Relaxed structures from a DFT study of H2S adsorbed on bare ZrN(100)

They can include metastable forms and reference structures, such as a clean host or a free molecule. Learned potentials proposed many of the starting structures, and made any amorphous part.

A slab (H2N52SZr52), relaxed in r2SCAN+rVV10 with the first 52 atoms held:
107
Lattice="11.6696 0 0 0 11.6696 0 0 0 24" pbc="T T F"
N 0 0 5
Zr 2.244 0.449 5
N 4.488 0.898 5
Zr 6.732 1.347 5
N 8.977 1.795 5
Zr 11.221 2.244 5
N 1.795 2.693 5
Zr 4.04 3.142 5
N 6.284 3.591 5
Zr 8.528 4.04 5
N 10.772 4.488 5
Zr 1.347 4.937 5
N 3.591 5.386 5
Zr 5.835 5.835 5
N 8.079 6.284 5
Zr 10.323 6.732 5
N 0.898 7.181 5
Zr 3.142 7.63 5
N 5.386 8.079 5
Zr 7.63 8.528 5
N 9.874 8.977 5
Zr 0.449 9.425 5
N 2.693 9.874 5
Zr 4.937 10.323 5
N 7.181 10.772 5
Zr 9.425 11.221 5
Zr 0 0 7.289
N 2.244 0.449 7.289
Zr 4.488 0.898 7.289
N 6.732 1.347 7.289
Zr 8.977 1.795 7.289
N 11.221 2.244 7.289
Zr 1.795 2.693 7.289
N 4.04 3.142 7.289
Zr 6.284 3.591 7.289
N 8.528 4.04 7.289
Zr 10.772 4.488 7.289
N 1.347 4.937 7.289
Zr 3.591 5.386 7.289
N 5.835 5.835 7.289
Zr 8.079 6.284 7.289
N 10.323 6.732 7.289
Zr 0.898 7.181 7.289
N 3.142 7.63 7.289
Zr 5.386 8.079 7.289
N 7.63 8.528 7.289
Zr 9.874 8.977 7.289
N 0.449 9.425 7.289
Zr 2.693 9.874 7.289
N 4.937 10.323 7.289
Zr 7.181 10.772 7.289
N 9.425 11.221 7.289
N -0.001 -0.001 9.593
Zr 2.232 0.446 9.587
N 4.484 0.897 9.613
Zr 6.734 1.346 9.579
N 8.977 1.795 9.613
Zr 11.225 2.231 9.589
N 1.796 2.692 9.611
Zr 4.04 3.141 9.581
N 6.284 3.59 9.61
Zr 8.529 4.039 9.58
N 10.773 4.484 9.613
Zr 1.346 4.936 9.578
N 3.589 5.385 9.61
Zr 5.835 5.835 9.581
N 8.08 6.284 9.609
Zr 10.324 6.733 9.578
N 0.897 7.186 9.619
Zr 3.141 7.629 9.58
N 5.386 8.08 9.61
Zr 7.63 8.528 9.58
N 9.874 8.977 9.614
Zr 0.446 9.437 9.589
N 2.692 9.874 9.613
Zr 4.936 10.324 9.578
N 7.186 10.773 9.616
Zr 9.436 11.223 9.586
Zr 0.003 -0.001 11.827
Zr 4.489 0.898 11.777
Zr 8.975 1.797 11.777
Zr 1.796 2.695 11.778
Zr 6.284 3.59 11.776
Zr 10.772 4.489 11.778
Zr 3.591 5.386 11.776
Zr 8.079 6.283 11.776
Zr 0.896 7.178 11.783
Zr 5.387 8.078 11.776
Zr 9.872 8.976 11.779
Zr 2.698 9.873 11.778
Zr 7.178 10.772 11.78
N 2.256 0.454 11.907
N 6.732 1.347 11.915
N 11.218 2.256 11.916
N 4.041 3.143 11.914
N 8.527 4.04 11.914
N 1.347 4.937 11.916
N 5.835 5.835 11.916
N 10.322 6.731 11.913
N 3.143 7.629 11.913
N 7.629 8.527 11.912
N 0.451 9.417 11.909
N 4.938 10.322 11.916
N 9.418 11.219 11.909
H 0.068 10.171 14.691
S 0.1 11.522 14.656
H 10.461 11.61 14.976

A slab (H2N52SZr52), relaxed in r2SCAN+rVV10 with the first 52 atoms held:
107
Lattice="11.6696 0 0 0 11.6696 0 0 0 24" pbc="T T F"
N 0 0 5
Zr 2.244 0.449 5
N 4.488 0.898 5
Zr 6.732 1.347 5
N 8.977 1.795 5
Zr 11.221 2.244 5
N 1.795 2.693 5
Zr 4.04 3.142 5
N 6.284 3.591 5
Zr 8.528 4.04 5
N 10.772 4.488 5
Zr 1.347 4.937 5
N 3.591 5.386 5
Zr 5.835 5.835 5
N 8.079 6.284 5
Zr 10.323 6.732 5
N 0.898 7.181 5
Zr 3.142 7.63 5
N 5.386 8.079 5
Zr 7.63 8.528 5
N 9.874 8.977 5
Zr 0.449 9.425 5
N 2.693 9.874 5
Zr 4.937 10.323 5
N 7.181 10.772 5
Zr 9.425 11.221 5
Zr 0 0 7.289
N 2.244 0.449 7.289
Zr 4.488 0.898 7.289
N 6.732 1.347 7.289
Zr 8.977 1.795 7.289
N 11.221 2.244 7.289
Zr 1.795 2.693 7.289
N 4.04 3.142 7.289
Zr 6.284 3.591 7.289
N 8.528 4.04 7.289
Zr 10.772 4.488 7.289
N 1.347 4.937 7.289
Zr 3.591 5.386 7.289
N 5.835 5.835 7.289
Zr 8.079 6.284 7.289
N 10.323 6.732 7.289
Zr 0.898 7.181 7.289
N 3.142 7.63 7.289
Zr 5.386 8.079 7.289
N 7.63 8.528 7.289
Zr 9.874 8.977 7.289
N 0.449 9.425 7.289
Zr 2.693 9.874 7.289
N 4.937 10.323 7.289
Zr 7.181 10.772 7.289
N 9.425 11.221 7.289
Zr 2.245 0.448 9.581
N 4.489 0.897 9.61
Zr 6.733 1.346 9.58
N 8.977 1.791 9.613
Zr 11.22 2.243 9.578
N 1.794 2.692 9.61
Zr 4.04 3.142 9.581
N 6.285 3.591 9.61
Zr 8.528 4.04 9.579
N 10.771 4.493 9.618
Zr 1.346 4.936 9.58
N 3.59 5.387 9.609
Zr 5.835 5.835 9.58
N 8.079 6.284 9.613
Zr 10.321 6.744 9.587
N 0.898 7.18 9.613
Zr 3.141 7.631 9.579
N 5.39 8.08 9.613
Zr 7.642 8.531 9.588
N 9.875 8.976 9.592
Zr 0.438 9.423 9.587
N 2.689 9.874 9.618
Zr 4.938 10.323 9.579
N 7.182 10.772 9.611
Zr 9.428 11.208 9.588
N 0.001 11.668 9.613
Zr 0.002 0.004 11.777
Zr 4.488 0.898 11.776
Zr 8.976 1.796 11.778
Zr 1.796 2.693 11.777
Zr 6.284 3.59 11.776
Zr 10.772 4.485 11.782
Zr 3.591 5.386 11.776
Zr 8.076 6.281 11.778
Zr 0.899 7.181 11.778
Zr 5.385 8.079 11.778
Zr 9.873 8.976 11.825
Zr 2.696 9.874 11.781
Zr 7.179 10.773 11.778
N 2.246 0.45 11.913
N 6.732 1.348 11.914
N 11.221 2.244 11.916
N 4.04 3.142 11.915
N 8.527 4.039 11.915
N 1.348 4.936 11.912
N 5.834 5.834 11.914
N 10.325 6.725 11.909
N 3.142 7.629 11.914
N 7.618 8.526 11.913
N 0.456 9.427 11.909
N 4.937 10.323 11.916
N 9.422 11.232 11.914
S 9.901 8.916 14.664
H 10.225 7.609 14.782
H 11.183 9.301 14.842

A slab (H2N52SZr52), relaxed in r2SCAN+rVV10 with the first 52 atoms held:
107
Lattice="11.6696 0 0 0 11.6696 0 0 0 24" pbc="T T F"
N 0 0 5
Zr 2.244 0.449 5
N 4.488 0.898 5
Zr 6.732 1.347 5
N 8.977 1.795 5
Zr 11.221 2.244 5
N 1.795 2.693 5
Zr 4.04 3.142 5
N 6.284 3.591 5
Zr 8.528 4.04 5
N 10.772 4.488 5
Zr 1.347 4.937 5
N 3.591 5.386 5
Zr 5.835 5.835 5
N 8.079 6.284 5
Zr 10.323 6.732 5
N 0.898 7.181 5
Zr 3.142 7.63 5
N 5.386 8.079 5
Zr 7.63 8.528 5
N 9.874 8.977 5
Zr 0.449 9.425 5
N 2.693 9.874 5
Zr 4.937 10.323 5
N 7.181 10.772 5
Zr 9.425 11.221 5
Zr 0 0 7.289
N 2.244 0.449 7.289
Zr 4.488 0.898 7.289
N 6.732 1.347 7.289
Zr 8.977 1.795 7.289
N 11.221 2.244 7.289
Zr 1.795 2.693 7.289
N 4.04 3.142 7.289
Zr 6.284 3.591 7.289
N 8.528 4.04 7.289
Zr 10.772 4.488 7.289
N 1.347 4.937 7.289
Zr 3.591 5.386 7.289
N 5.835 5.835 7.289
Zr 8.079 6.284 7.289
N 10.323 6.732 7.289
Zr 0.898 7.181 7.289
N 3.142 7.63 7.289
Zr 5.386 8.079 7.289
N 7.63 8.528 7.289
Zr 9.874 8.977 7.289
N 0.449 9.425 7.289
Zr 2.693 9.874 7.289
N 4.937 10.323 7.289
Zr 7.181 10.772 7.289
N 9.425 11.221 7.289
N 0 0 9.613
Zr 2.243 0.45 9.579
N 4.492 0.899 9.613
Zr 6.745 1.349 9.589
N 8.977 1.796 9.592
Zr 11.21 2.242 9.588
N 1.791 2.692 9.618
Zr 4.041 3.141 9.578
N 6.285 3.591 9.613
Zr 8.531 4.028 9.587
N 10.773 4.488 9.613
Zr 1.347 4.937 9.58
N 3.591 5.385 9.61
Zr 5.836 5.836 9.581
N 8.08 6.279 9.618
Zr 10.322 6.732 9.578
N 0.896 7.181 9.609
Zr 3.142 7.63 9.581
N 5.387 8.08 9.61
Zr 7.631 8.529 9.579
N 9.873 8.981 9.613
Zr 0.448 9.425 9.58
N 2.693 9.876 9.61
Zr 4.937 10.324 9.58
N 7.181 10.773 9.611
Zr 9.423 11.233 9.588
Zr 4.488 0.898 11.778
Zr 8.977 1.794 11.825
Zr 1.799 2.693 11.782
Zr 6.279 3.592 11.777
Zr 10.773 4.49 11.778
Zr 3.59 5.387 11.777
Zr 8.079 6.286 11.781
Zr 0.897 7.182 11.776
Zr 5.386 8.079 11.776
Zr 9.874 8.976 11.777
Zr 2.693 9.875 11.776
Zr 7.181 10.77 11.778
Zr 0.002 11.667 11.778
N 2.245 0.448 11.914
N 6.721 1.343 11.914
N 11.228 2.247 11.91
N 4.039 3.143 11.916
N 8.526 4.047 11.909
N 1.348 4.939 11.912
N 5.834 5.837 11.913
N 10.324 6.733 11.914
N 3.142 7.63 11.916
N 7.63 8.528 11.916
N 0.45 9.425 11.914
N 4.936 10.323 11.914
N 9.427 11.209 11.912
S 9.04 1.828 14.665
H 10.34 2.184 14.774
H 8.625 3.102 14.841

A slab (H2N52SZr52), relaxed in r2SCAN+rVV10 with the first 52 atoms held:
107
Lattice="11.6696 0 0 0 11.6696 0 0 0 24" pbc="T T F"
N 0 0 5
Zr 2.244 0.449 5
N 4.488 0.898 5
Zr 6.732 1.347 5
N 8.977 1.795 5
Zr 11.221 2.244 5
N 1.795 2.693 5
Zr 4.04 3.142 5
N 6.284 3.591 5
Zr 8.528 4.04 5
N 10.772 4.488 5
Zr 1.347 4.937 5
N 3.591 5.386 5
Zr 5.835 5.835 5
N 8.079 6.284 5
Zr 10.323 6.732 5
N 0.898 7.181 5
Zr 3.142 7.63 5
N 5.386 8.079 5
Zr 7.63 8.528 5
N 9.874 8.977 5
Zr 0.449 9.425 5
N 2.693 9.874 5
Zr 4.937 10.323 5
N 7.181 10.772 5
Zr 9.425 11.221 5
Zr 0 0 7.289
N 2.244 0.449 7.289
Zr 4.488 0.898 7.289
N 6.732 1.347 7.289
Zr 8.977 1.795 7.289
N 11.221 2.244 7.289
Zr 1.795 2.693 7.289
N 4.04 3.142 7.289
Zr 6.284 3.591 7.289
N 8.528 4.04 7.289
Zr 10.772 4.488 7.289
N 1.347 4.937 7.289
Zr 3.591 5.386 7.289
N 5.835 5.835 7.289
Zr 8.079 6.284 7.289
N 10.323 6.732 7.289
Zr 0.898 7.181 7.289
N 3.142 7.63 7.289
Zr 5.386 8.079 7.289
N 7.63 8.528 7.289
Zr 9.874 8.977 7.289
N 0.449 9.425 7.289
Zr 2.693 9.874 7.289
N 4.937 10.323 7.289
Zr 7.181 10.772 7.289
N 9.425 11.221 7.289
Zr 2.255 0.45 9.589
Zr 6.727 1.322 9.565
N 8.972 1.795 9.622
Zr 11.233 2.241 9.578
N 1.805 2.69 9.612
Zr 4.046 3.136 9.581
N 6.292 3.585 9.62
Zr 8.536 4.04 9.577
N 10.777 4.487 9.602
Zr 1.354 4.934 9.585
N 3.597 5.383 9.612
Zr 5.832 5.847 9.575
N 8.079 6.298 9.615
Zr 10.329 6.737 9.585
N 0.904 7.184 9.605
Zr 3.152 7.627 9.586
Zr 7.614 8.553 9.569
N 9.861 8.979 9.625
Zr 0.442 9.43 9.574
N 2.699 9.871 9.62
Zr 4.949 10.323 9.555
Zr 9.395 11.216 9.599
N 11.662 11.668 9.611
N 4.493 0.889 9.667
N 5.387 8.084 9.654
N 7.171 10.774 9.719
N 4.877 10.281 11.722
Zr 0.01 0.002 11.773
N 6.794 1.405 11.767
Zr 8.989 1.798 11.775
Zr 1.803 2.689 11.781
Zr 6.295 3.607 11.768
Zr 10.783 4.491 11.77
Zr 3.595 5.388 11.779
Zr 8.096 6.272 11.764
Zr 0.896 7.178 11.771
N 7.671 8.518 11.77
Zr 9.869 8.99 11.781
Zr 2.675 9.865 11.774
N 2.255 0.443 11.926
Zr 4.512 0.886 11.906
N 11.232 2.241 11.917
N 4.059 3.133 11.918
N 8.535 4.04 11.911
N 1.356 4.936 11.919
N 5.844 5.846 11.914
N 10.323 6.737 11.918
N 3.144 7.629 11.913
Zr 5.393 8.081 11.906
N 0.438 9.427 11.915
N 9.389 11.221 11.93
Zr 7.043 10.78 12.091
H 5.627 0.164 13.461
S 6.159 9.223 14.286
H 7.18 8.365 14.482

A slab (H2N52SZr52), relaxed in r2SCAN+rVV10 with the first 52 atoms held:
107
Lattice="11.6696 0 0 0 11.6696 0 0 0 24" pbc="T T F"
N 0 0 5
Zr 2.244 0.449 5
N 4.488 0.898 5
Zr 6.732 1.347 5
N 8.977 1.795 5
Zr 11.221 2.244 5
N 1.795 2.693 5
Zr 4.04 3.142 5
N 6.284 3.591 5
Zr 8.528 4.04 5
N 10.772 4.488 5
Zr 1.347 4.937 5
N 3.591 5.386 5
Zr 5.835 5.835 5
N 8.079 6.284 5
Zr 10.323 6.732 5
N 0.898 7.181 5
Zr 3.142 7.63 5
N 5.386 8.079 5
Zr 7.63 8.528 5
N 9.874 8.977 5
Zr 0.449 9.425 5
N 2.693 9.874 5
Zr 4.937 10.323 5
N 7.181 10.772 5
Zr 9.425 11.221 5
Zr 0 0 7.289
N 2.244 0.449 7.289
Zr 4.488 0.898 7.289
N 6.732 1.347 7.289
Zr 8.977 1.795 7.289
N 11.221 2.244 7.289
Zr 1.795 2.693 7.289
N 4.04 3.142 7.289
Zr 6.284 3.591 7.289
N 8.528 4.04 7.289
Zr 10.772 4.488 7.289
N 1.347 4.937 7.289
Zr 3.591 5.386 7.289
N 5.835 5.835 7.289
Zr 8.079 6.284 7.289
N 10.323 6.732 7.289
Zr 0.898 7.181 7.289
N 3.142 7.63 7.289
Zr 5.386 8.079 7.289
N 7.63 8.528 7.289
Zr 9.874 8.977 7.289
N 0.449 9.425 7.289
Zr 2.693 9.874 7.289
N 4.937 10.323 7.289
Zr 7.181 10.772 7.289
N 9.425 11.221 7.289
Zr 2.225 0.473 9.589
N 4.483 0.9 9.621
Zr 6.741 1.348 9.588
Zr 11.246 2.241 9.572
N 1.796 2.696 9.615
Zr 4.022 3.135 9.579
N 6.28 3.585 9.62
Zr 8.535 4.024 9.59
N 10.778 4.48 9.626
Zr 1.357 4.916 9.577
N 3.59 5.383 9.617
Zr 5.838 5.829 9.585
N 8.083 6.273 9.605
Zr 10.323 6.732 9.575
N 0.897 7.179 9.612
Zr 3.14 7.632 9.585
N 5.382 8.077 9.606
Zr 7.625 8.52 9.582
N 9.872 8.984 9.616
Zr 0.444 9.443 9.585
N 2.684 9.888 9.62
Zr 4.926 10.325 9.581
N 7.184 10.771 9.618
Zr 9.431 11.233 9.56
N 11.665 0.008 9.672
N 8.99 1.792 9.666
Zr 4.489 0.895 11.783
N 11.259 2.297 11.768
Zr 6.299 3.583 11.783
Zr 10.778 4.498 11.783
Zr 3.595 5.392 11.782
Zr 8.077 6.276 11.772
Zr 0.899 7.191 11.769
Zr 5.379 8.076 11.774
Zr 9.871 8.961 11.772
Zr 2.685 9.875 11.782
Zr 7.168 10.763 11.773
N 9.383 11.161 11.765
Zr 11.64 0.017 11.924
N 2.231 0.45 11.895
N 6.742 1.338 11.919
Zr 8.999 1.777 11.912
N 4.049 3.144 11.879
N 8.544 4.026 11.926
N 1.349 4.954 11.866
N 5.838 5.829 11.916
N 10.325 6.732 11.914
N 3.138 7.629 11.92
N 7.626 8.522 11.911
N 0.436 9.441 11.916
N 4.927 10.321 11.915
Zr 1.804 2.707 12.001
H 1.712 2.773 13.939
S 10.217 0.731 14.189
H 10.989 1.723 14.678

A slab (H2N52SZr52), relaxed in rev-vdW-DF2 with the first 52 atoms held:
107
Lattice="11.6754 0 0 0 11.6754 0 0 0 24.012" pbc="T T F"
N 0 0 5.003
Zr 2.245 0.449 5.003
N 4.49 0.898 5.003
Zr 6.735 1.348 5.003
N 8.982 1.796 5.003
Zr 11.227 2.245 5.003
N 1.796 2.694 5.003
Zr 4.042 3.144 5.003
N 6.287 3.593 5.003
Zr 8.532 4.042 5.003
N 10.777 4.49 5.003
Zr 1.348 4.939 5.003
N 3.593 5.389 5.003
Zr 5.838 5.838 5.003
N 8.083 6.287 5.003
Zr 10.328 6.735 5.003
N 0.898 7.185 5.003
Zr 3.144 7.634 5.003
N 5.389 8.083 5.003
Zr 7.634 8.532 5.003
N 9.879 8.982 5.003
Zr 0.449 9.43 5.003
N 2.694 9.879 5.003
Zr 4.939 10.328 5.003
N 7.185 10.777 5.003
Zr 9.43 11.227 5.003
Zr 0 0 7.293
N 2.245 0.449 7.293
Zr 4.49 0.898 7.293
N 6.735 1.348 7.293
Zr 8.982 1.796 7.293
N 11.227 2.245 7.293
Zr 1.796 2.694 7.293
N 4.042 3.144 7.293
Zr 6.287 3.593 7.293
N 8.532 4.042 7.293
Zr 10.777 4.49 7.293
N 1.348 4.939 7.293
Zr 3.593 5.389 7.293
N 5.838 5.838 7.293
Zr 8.083 6.287 7.293
N 10.328 6.735 7.293
Zr 0.898 7.185 7.293
N 3.144 7.634 7.293
Zr 5.389 8.083 7.293
N 7.634 8.532 7.293
Zr 9.879 8.982 7.293
N 0.449 9.43 7.293
Zr 2.694 9.879 7.293
N 4.939 10.328 7.293
Zr 7.185 10.777 7.293
N 9.43 11.227 7.293
N 0.001 0 9.617
Zr 2.246 0.448 9.582
N 4.491 0.897 9.615
Zr 6.736 1.348 9.582
N 8.982 1.792 9.622
Zr 11.225 2.244 9.581
N 1.795 2.694 9.614
Zr 4.041 3.144 9.582
N 6.288 3.593 9.615
Zr 8.533 4.043 9.581
N 10.776 4.494 9.618
Zr 1.347 4.939 9.582
N 3.592 5.39 9.615
Zr 5.838 5.838 9.582
N 8.083 6.287 9.616
Zr 10.326 6.747 9.589
N 0.898 7.185 9.618
Zr 3.143 7.635 9.581
N 5.392 8.084 9.618
Zr 7.646 8.535 9.59
N 9.88 8.982 9.595
Zr 0.438 9.428 9.589
N 2.69 9.878 9.622
Zr 4.941 10.328 9.58
N 7.186 10.778 9.617
Zr 9.432 11.216 9.588
Zr 0 0.001 11.783
Zr 4.49 0.898 11.782
Zr 8.981 1.798 11.786
Zr 1.796 2.695 11.781
Zr 6.287 3.592 11.781
Zr 10.777 4.489 11.783
Zr 3.593 5.389 11.781
Zr 8.082 6.285 11.782
Zr 0.901 7.183 11.783
Zr 5.388 8.083 11.783
Zr 9.88 8.98 11.828
Zr 2.697 9.879 11.787
Zr 7.181 10.779 11.782
N 2.246 0.451 11.912
N 6.734 1.348 11.913
N 11.227 2.245 11.914
N 4.041 3.143 11.915
N 8.532 4.041 11.915
N 1.348 4.939 11.914
N 5.837 5.837 11.914
N 10.33 6.724 11.913
N 3.144 7.633 11.914
N 7.623 8.529 11.915
N 0.455 9.432 11.91
N 4.939 10.329 11.915
N 9.429 11.232 11.91
S 9.906 8.959 14.662
H 11.204 9.343 14.829
H 9.445 10.221 14.889

A slab (H2N52SZr52), relaxed in vdW-DF2 with the first 52 atoms held:
107
Lattice="11.9497 0 0 0 11.9497 0 0 0 24.576" pbc="T T F"
N 0 0 5.12
Zr 2.298 0.46 5.12
N 4.596 0.92 5.12
Zr 6.894 1.379 5.12
N 9.192 1.838 5.12
Zr 11.49 2.298 5.12
N 1.838 2.758 5.12
Zr 4.137 3.217 5.12
N 6.435 3.677 5.12
Zr 8.733 4.137 5.12
N 11.03 4.596 5.12
Zr 1.379 5.056 5.12
N 3.677 5.515 5.12
Zr 5.975 5.975 5.12
N 8.273 6.435 5.12
Zr 10.571 6.894 5.12
N 0.92 7.353 5.12
Zr 3.217 7.813 5.12
N 5.515 8.273 5.12
Zr 7.813 8.733 5.12
N 10.111 9.192 5.12
Zr 0.46 9.651 5.12
N 2.758 10.111 5.12
Zr 5.056 10.571 5.12
N 7.353 11.03 5.12
Zr 9.651 11.49 5.12
Zr 0 0 7.464
N 2.298 0.46 7.464
Zr 4.596 0.92 7.464
N 6.894 1.379 7.464
Zr 9.192 1.838 7.464
N 11.49 2.298 7.464
Zr 1.838 2.758 7.464
N 4.137 3.217 7.464
Zr 6.435 3.677 7.464
N 8.733 4.137 7.464
Zr 11.03 4.596 7.464
N 1.379 5.056 7.464
Zr 3.677 5.515 7.464
N 5.975 5.975 7.464
Zr 8.273 6.435 7.464
N 10.571 6.894 7.464
Zr 0.92 7.353 7.464
N 3.217 7.813 7.464
Zr 5.515 8.273 7.464
N 7.813 8.733 7.464
Zr 10.111 9.192 7.464
N 0.46 9.651 7.464
Zr 2.758 10.111 7.464
N 5.056 10.571 7.464
Zr 7.353 11.03 7.464
N 9.651 11.49 7.464
Zr 2.298 0.459 9.813
Zr 6.895 1.379 9.812
Zr 11.489 2.296 9.81
Zr 4.136 3.218 9.813
Zr 8.733 4.138 9.81
Zr 1.379 5.055 9.813
Zr 5.974 5.976 9.812
Zr 10.569 6.907 9.82
Zr 3.217 7.815 9.81
Zr 7.828 8.735 9.825
N 10.111 9.192 9.837
Zr 0.445 9.648 9.824
Zr 5.056 10.57 9.81
Zr 9.655 11.476 9.82
N 0.001 0 9.861
N 4.596 0.918 9.859
N 9.193 1.834 9.867
N 1.837 2.757 9.859
N 6.436 3.677 9.859
N 11.03 4.6 9.865
N 3.677 5.517 9.859
N 8.273 6.434 9.861
N 0.919 7.353 9.862
N 5.52 8.274 9.866
N 2.753 10.111 9.867
N 7.354 11.031 9.861
Zr 0.002 0.004 12.077
Zr 4.594 0.919 12.076
Zr 9.192 1.84 12.081
Zr 1.838 2.759 12.076
Zr 6.434 3.675 12.076
Zr 11.03 4.595 12.078
Zr 3.678 5.516 12.076
Zr 8.269 6.429 12.077
Zr 0.925 7.351 12.077
Zr 5.515 8.275 12.08
Zr 10.113 9.184 12.126
Zr 2.758 10.113 12.081
Zr 7.35 11.034 12.077
N 2.299 0.462 12.18
N 6.893 1.38 12.18
N 11.491 2.299 12.182
N 4.136 3.218 12.183
N 8.732 4.135 12.183
N 1.38 5.055 12.182
N 5.974 5.974 12.181
N 10.573 6.883 12.172
N 3.217 7.812 12.182
N 7.802 8.732 12.187
N 0.468 9.657 12.184
N 5.054 10.573 12.182
N 9.65 11.495 12.178
S 10.165 9.047 15.041
H 11.067 10.025 15.322
H 9.115 9.842 15.375

A slab (H2N52SZr52), relaxed in RPBE with the first 52 atoms held:
107
Lattice="11.7758 0 0 0 11.7758 0 0 0 24.2184" pbc="T T F"
N 0 0 5.045
Zr 2.264 0.453 5.045
N 4.529 0.906 5.045
Zr 6.793 1.359 5.045
N 9.059 1.811 5.045
Zr 11.323 2.264 5.045
N 1.811 2.717 5.045
Zr 4.077 3.171 5.045
N 6.341 3.624 5.045
Zr 8.606 4.077 5.045
N 10.87 4.529 5.045
Zr 1.359 4.982 5.045
N 3.624 5.435 5.045
Zr 5.888 5.888 5.045
N 8.152 6.341 5.045
Zr 10.417 6.793 5.045
N 0.906 7.246 5.045
Zr 3.171 7.699 5.045
N 5.435 8.152 5.045
Zr 7.699 8.606 5.045
N 9.964 9.059 5.045
Zr 0.453 9.511 5.045
N 2.717 9.964 5.045
Zr 4.982 10.417 5.045
N 7.246 10.87 5.045
Zr 9.511 11.323 5.045
Zr 0 0 7.355
N 2.264 0.453 7.355
Zr 4.529 0.906 7.355
N 6.793 1.359 7.355
Zr 9.059 1.811 7.355
N 11.323 2.264 7.355
Zr 1.811 2.717 7.355
N 4.077 3.171 7.355
Zr 6.341 3.624 7.355
N 8.606 4.077 7.355
Zr 10.87 4.529 7.355
N 1.359 4.982 7.355
Zr 3.624 5.435 7.355
N 5.888 5.888 7.355
Zr 8.152 6.341 7.355
N 10.417 6.793 7.355
Zr 0.906 7.246 7.355
N 3.171 7.699 7.355
Zr 5.435 8.152 7.355
N 7.699 8.606 7.355
Zr 9.964 9.059 7.355
N 0.453 9.511 7.355
Zr 2.717 9.964 7.355
N 4.982 10.417 7.355
Zr 7.246 10.87 7.355
N 9.511 11.323 7.355
N 0 -0.001 9.694
Zr 2.265 0.452 9.668
N 4.529 0.905 9.691
Zr 6.794 1.359 9.668
N 9.059 1.808 9.696
Zr 11.322 2.264 9.667
N 1.811 2.717 9.691
Zr 4.076 3.171 9.668
N 6.342 3.624 9.692
Zr 8.606 4.078 9.666
N 10.869 4.533 9.694
Zr 1.358 4.982 9.667
N 3.623 5.436 9.692
Zr 5.888 5.889 9.668
N 8.153 6.342 9.694
Zr 10.414 6.806 9.676
N 0.905 7.247 9.695
Zr 3.169 7.7 9.667
N 5.439 8.153 9.694
Zr 7.712 8.608 9.676
N 9.965 9.059 9.689
Zr 0.442 9.509 9.675
N 2.714 9.963 9.696
Zr 4.983 10.417 9.666
N 7.248 10.87 9.694
Zr 9.514 11.312 9.675
Zr 0.002 0.003 11.871
Zr 4.528 0.907 11.87
Zr 9.059 1.814 11.871
Zr 1.811 2.719 11.869
Zr 6.341 3.622 11.87
Zr 10.869 4.528 11.87
Zr 3.624 5.435 11.87
Zr 8.151 6.337 11.871
Zr 0.91 7.243 11.871
Zr 5.434 8.152 11.87
Zr 9.966 9.059 11.928
Zr 2.72 9.964 11.871
Zr 7.241 10.873 11.87
N 2.266 0.455 12.031
N 6.792 1.36 12.031
N 11.324 2.264 12.033
N 4.076 3.171 12.032
N 8.605 4.076 12.033
N 1.359 4.981 12.031
N 5.887 5.887 12.031
N 10.419 6.782 12.027
N 3.171 7.699 12.033
N 7.688 8.602 12.03
N 0.462 9.514 12.028
N 4.982 10.418 12.033
N 9.509 11.332 12.028
S 9.934 8.962 14.918
H 11.216 9.314 15.194
H 9.482 10.207 15.218

A slab (H2N52SZr52), relaxed in rev-vdW-DF2 with the first 52 atoms held:
107
Lattice="11.6754 0 0 0 11.6754 0 0 0 24.012" pbc="T T F"
N 0 0 5.003
Zr 2.245 0.449 5.003
N 4.49 0.898 5.003
Zr 6.735 1.348 5.003
N 8.982 1.796 5.003
Zr 11.227 2.245 5.003
N 1.796 2.694 5.003
Zr 4.042 3.144 5.003
N 6.287 3.593 5.003
Zr 8.532 4.042 5.003
N 10.777 4.49 5.003
Zr 1.348 4.939 5.003
N 3.593 5.389 5.003
Zr 5.838 5.838 5.003
N 8.083 6.287 5.003
Zr 10.328 6.735 5.003
N 0.898 7.185 5.003
Zr 3.144 7.634 5.003
N 5.389 8.083 5.003
Zr 7.634 8.532 5.003
N 9.879 8.982 5.003
Zr 0.449 9.43 5.003
N 2.694 9.879 5.003
Zr 4.939 10.328 5.003
N 7.185 10.777 5.003
Zr 9.43 11.227 5.003
Zr 0 0 7.293
N 2.245 0.449 7.293
Zr 4.49 0.898 7.293
N 6.735 1.348 7.293
Zr 8.982 1.796 7.293
N 11.227 2.245 7.293
Zr 1.796 2.694 7.293
N 4.042 3.144 7.293
Zr 6.287 3.593 7.293
N 8.532 4.042 7.293
Zr 10.777 4.49 7.293
N 1.348 4.939 7.293
Zr 3.593 5.389 7.293
N 5.838 5.838 7.293
Zr 8.083 6.287 7.293
N 10.328 6.735 7.293
Zr 0.898 7.185 7.293
N 3.144 7.634 7.293
Zr 5.389 8.083 7.293
N 7.634 8.532 7.293
Zr 9.879 8.982 7.293
N 0.449 9.43 7.293
Zr 2.694 9.879 7.293
N 4.939 10.328 7.293
Zr 7.185 10.777 7.293
N 9.43 11.227 7.293
Zr 2.226 0.473 9.594
N 4.487 0.9 9.624
Zr 6.745 1.349 9.591
Zr 11.25 2.242 9.578
N 1.797 2.697 9.614
Zr 4.024 3.136 9.583
N 6.284 3.587 9.624
Zr 8.54 4.025 9.592
N 10.783 4.484 9.628
Zr 1.357 4.918 9.581
N 3.592 5.386 9.62
Zr 5.84 5.831 9.586
N 8.086 6.277 9.612
Zr 10.329 6.735 9.577
N 0.898 7.184 9.616
Zr 3.142 7.635 9.585
N 5.385 8.081 9.612
Zr 7.629 8.526 9.584
N 9.877 8.987 9.619
Zr 0.444 9.448 9.588
N 2.686 9.891 9.624
Zr 4.929 10.33 9.582
N 7.187 10.776 9.621
Zr 9.435 11.239 9.566
N 11.671 0.008 9.668
N 8.994 1.793 9.664
Zr 4.489 0.897 11.788
N 11.264 2.298 11.777
Zr 6.301 3.584 11.787
Zr 10.785 4.498 11.788
Zr 3.596 5.392 11.787
Zr 8.082 6.279 11.779
Zr 0.899 7.193 11.775
Zr 5.382 8.08 11.78
Zr 9.876 8.968 11.777
Zr 2.685 9.881 11.787
Zr 7.172 10.769 11.778
N 9.387 11.167 11.776
Zr 11.647 0.017 11.922
N 2.233 0.45 11.902
N 6.745 1.339 11.921
Zr 9.004 1.778 11.912
N 4.052 3.145 11.886
N 8.547 4.029 11.928
N 1.349 4.957 11.873
N 5.841 5.833 11.916
N 10.33 6.736 11.914
N 3.14 7.633 11.919
N 7.629 8.525 11.912
N 0.437 9.444 11.918
N 4.929 10.326 11.915
Zr 1.805 2.708 11.997
H 1.702 2.775 13.942
S 10.224 0.731 14.184
H 11.009 1.73 14.67
